Relaxed structures from a DFT study of CO adsorbed on Ge(100)-(2×1), with one Cl on each dimer atom

They can include metastable forms and reference structures, such as a clean host or a free molecule. Learned potentials proposed many of the starting structures, and made any amorphous part.

A slab (CCl8Ge56H16O), relaxed in r2SCAN+rVV10 with the first 32 atoms held:
82
Lattice="11.3135 0 0 0 11.3135 0 0 0 28" pbc="T T F"
H 3.676 0.848 5.005
H 9.331 0.846 5
H 4.809 1.98 5.005
H 10.467 1.982 5
H 0.846 3.675 5
H 6.505 3.676 5.005
H 1.982 4.811 5
H 7.637 4.809 5.005
H 3.675 6.503 5
H 9.333 6.505 5.005
H 4.811 7.639 5
H 10.465 7.637 5.005
H 0.848 9.333 5.005
H 6.503 9.331 5
H 1.98 10.465 5.005
H 7.639 10.467 5
Ge 2.828 0 5.937
Ge 8.485 0 5.937
Ge 0 2.828 5.937
Ge 5.657 2.828 5.937
Ge 2.828 5.657 5.937
Ge 8.485 5.657 5.937
Ge 0 8.485 5.937
Ge 5.657 8.485 5.937
Ge 1.414 1.414 7.351
Ge 7.071 1.414 7.351
Ge 4.243 4.243 7.351
Ge 9.899 4.243 7.351
Ge 1.414 7.071 7.351
Ge 7.071 7.071 7.351
Ge 4.243 9.899 7.351
Ge 9.899 9.899 7.351
Ge 11.294 0.019 8.757
Ge 2.809 2.848 8.757
Ge 8.505 2.809 8.757
Ge 0.019 5.637 8.757
Ge 5.638 5.676 8.757
Ge 2.848 8.466 8.757
Ge 8.466 8.504 8.758
Ge 5.676 11.294 8.757
Ge 4.242 1.414 10.093
Ge 7.071 4.242 10.093
Ge 9.899 7.071 10.093
Ge 1.414 9.899 10.093
Ge 9.899 1.415 10.242
Ge 1.414 4.242 10.242
Ge 4.242 7.071 10.242
Ge 7.071 9.9 10.242
Ge 2.828 0.001 11.466
Ge 5.657 2.828 11.467
Ge 8.486 5.656 11.466
Ge 0 8.485 11.467
Ge 8.486 0.001 11.697
Ge 0 2.828 11.697
Ge 2.828 5.657 11.696
Ge 5.657 8.485 11.695
Ge 1.478 1.351 13.009
Ge 7.008 1.478 13.009
Ge 4.306 4.18 13.008
Ge 9.836 4.306 13.009
Ge 7.134 7.008 13.007
Ge 1.351 7.134 13.008
Ge 9.963 9.837 13.009
Ge 4.18 9.963 13.006
Ge 5.135 0.522 14.26
Ge 3.351 2.306 14.262
Ge 7.962 3.352 14.263
Ge 6.179 5.136 14.261
Ge 10.791 6.18 14.262
Ge 9.007 7.963 14.26
Ge 2.308 9.007 14.261
Ge 0.524 10.79 14.263
Cl 2.833 2.827 16.283
Cl 8.481 2.831 16.284
Cl 5.651 5.664 16.278
Cl 11.312 5.661 16.283
Cl 2.836 8.479 16.278
Cl 8.479 8.484 16.279
Cl 0.003 11.309 16.284
Cl 5.656 11.307 16.279
O 6.102 8.93 18.724
C 5.306 8.134 18.761

A slab (CCl8Ge56H16O), relaxed in r2SCAN+rVV10 with the first 32 atoms held:
82
Lattice="11.3135 0 0 0 11.3135 0 0 0 28" pbc="T T F"
H 3.676 0.848 5.005
H 9.331 0.846 5
H 4.809 1.98 5.005
H 10.467 1.982 5
H 0.846 3.675 5
H 6.505 3.676 5.005
H 1.982 4.811 5
H 7.637 4.809 5.005
H 3.675 6.503 5
H 9.333 6.505 5.005
H 4.811 7.639 5
H 10.465 7.637 5.005
H 0.848 9.333 5.005
H 6.503 9.331 5
H 1.98 10.465 5.005
H 7.639 10.467 5
Ge 2.828 0 5.937
Ge 8.485 0 5.937
Ge 0 2.828 5.937
Ge 5.657 2.828 5.937
Ge 2.828 5.657 5.937
Ge 8.485 5.657 5.937
Ge 0 8.485 5.937
Ge 5.657 8.485 5.937
Ge 1.414 1.414 7.351
Ge 7.071 1.414 7.351
Ge 4.243 4.243 7.351
Ge 9.899 4.243 7.351
Ge 1.414 7.071 7.351
Ge 7.071 7.071 7.351
Ge 4.243 9.899 7.351
Ge 9.899 9.899 7.351
Ge 11.294 0.019 8.757
Ge 2.809 2.848 8.757
Ge 8.505 2.809 8.757
Ge 0.02 5.637 8.757
Ge 5.638 5.676 8.758
Ge 2.848 8.466 8.757
Ge 8.466 8.504 8.758
Ge 5.676 11.294 8.758
Ge 4.243 1.415 10.093
Ge 7.071 4.242 10.093
Ge 9.9 7.071 10.093
Ge 1.414 9.899 10.092
Ge 9.9 1.414 10.243
Ge 1.414 4.242 10.242
Ge 4.243 7.071 10.242
Ge 7.072 9.9 10.242
Ge 2.828 0 11.466
Ge 5.657 2.828 11.468
Ge 8.486 5.657 11.466
Ge 0.001 8.485 11.467
Ge 8.486 0 11.697
Ge 0 2.828 11.697
Ge 2.829 5.657 11.696
Ge 5.657 8.486 11.695
Ge 1.478 1.351 13.009
Ge 7.009 1.478 13.01
Ge 4.306 4.18 13.009
Ge 9.836 4.306 13.009
Ge 7.134 7.008 13.007
Ge 1.352 7.134 13.009
Ge 9.964 9.837 13.009
Ge 4.18 9.963 13.006
Ge 5.135 0.522 14.26
Ge 3.352 2.306 14.262
Ge 7.962 3.353 14.263
Ge 6.179 5.137 14.262
Ge 10.792 6.179 14.262
Ge 9.008 7.962 14.26
Ge 2.31 9.007 14.261
Ge 0.525 10.79 14.263
Cl 2.834 2.826 16.283
Cl 8.482 2.831 16.284
Cl -0.001 5.661 16.283
Cl 5.657 5.672 16.278
Cl 2.843 8.483 16.277
Cl 8.485 8.486 16.281
Cl 0.005 11.308 16.284
Cl 5.652 11.304 16.279
C 5.514 8.401 18.688
O 6.249 9.235 18.867

A slab (CCl8Ge56H16O), relaxed in r2SCAN+rVV10 with the first 32 atoms held:
82
Lattice="11.3135 0 0 0 11.3135 0 0 0 28" pbc="T T F"
H 3.676 0.848 5.005
H 9.331 0.846 5
H 4.809 1.98 5.005
H 10.467 1.982 5
H 0.846 3.675 5
H 6.505 3.676 5.005
H 1.982 4.811 5
H 7.637 4.809 5.005
H 3.675 6.503 5
H 9.333 6.505 5.005
H 4.811 7.639 5
H 10.465 7.637 5.005
H 0.848 9.333 5.005
H 6.503 9.331 5
H 1.98 10.465 5.005
H 7.639 10.467 5
Ge 2.828 0 5.937
Ge 8.485 0 5.937
Ge 0 2.828 5.937
Ge 5.657 2.828 5.937
Ge 2.828 5.657 5.937
Ge 8.485 5.657 5.937
Ge 0 8.485 5.937
Ge 5.657 8.485 5.937
Ge 1.414 1.414 7.351
Ge 7.071 1.414 7.351
Ge 4.243 4.243 7.351
Ge 9.899 4.243 7.351
Ge 1.414 7.071 7.351
Ge 7.071 7.071 7.351
Ge 4.243 9.899 7.351
Ge 9.899 9.899 7.351
Ge 11.294 0.019 8.757
Ge 2.809 2.848 8.757
Ge 8.504 2.809 8.757
Ge 0.019 5.637 8.757
Ge 5.638 5.676 8.757
Ge 2.848 8.466 8.757
Ge 8.466 8.504 8.757
Ge 5.676 11.294 8.757
Ge 4.243 1.414 10.093
Ge 7.071 4.242 10.093
Ge 9.899 7.071 10.093
Ge 1.415 9.899 10.092
Ge 9.899 1.414 10.242
Ge 1.414 4.242 10.242
Ge 4.242 7.071 10.242
Ge 7.071 9.899 10.242
Ge 2.828 0 11.466
Ge 5.657 2.828 11.467
Ge 8.485 5.657 11.467
Ge 0 8.485 11.466
Ge 8.485 0 11.696
Ge 0 2.828 11.696
Ge 2.829 5.656 11.696
Ge 5.657 8.485 11.695
Ge 1.477 1.351 13.009
Ge 7.008 1.477 13.008
Ge 4.306 4.179 13.008
Ge 9.836 4.305 13.008
Ge 7.133 7.008 13.008
Ge 1.351 7.133 13.007
Ge 9.963 9.836 13.006
Ge 4.18 9.963 13.007
Ge 5.135 0.522 14.262
Ge 3.351 2.305 14.261
Ge 7.963 3.35 14.261
Ge 6.179 5.134 14.262
Ge 10.791 6.179 14.26
Ge 9.008 7.963 14.258
Ge 2.308 9.006 14.259
Ge 0.523 10.789 14.259
Cl 5.657 0 16.281
Cl 2.828 2.827 16.281
Cl 8.485 2.828 16.281
Cl 5.659 5.656 16.282
Cl 11.308 5.665 16.283
Cl 2.824 8.487 16.28
Cl 8.49 8.488 16.28
Cl 0 11.303 16.283
O 0.232 8.274 18.733
C 10.73 9.011 18.978
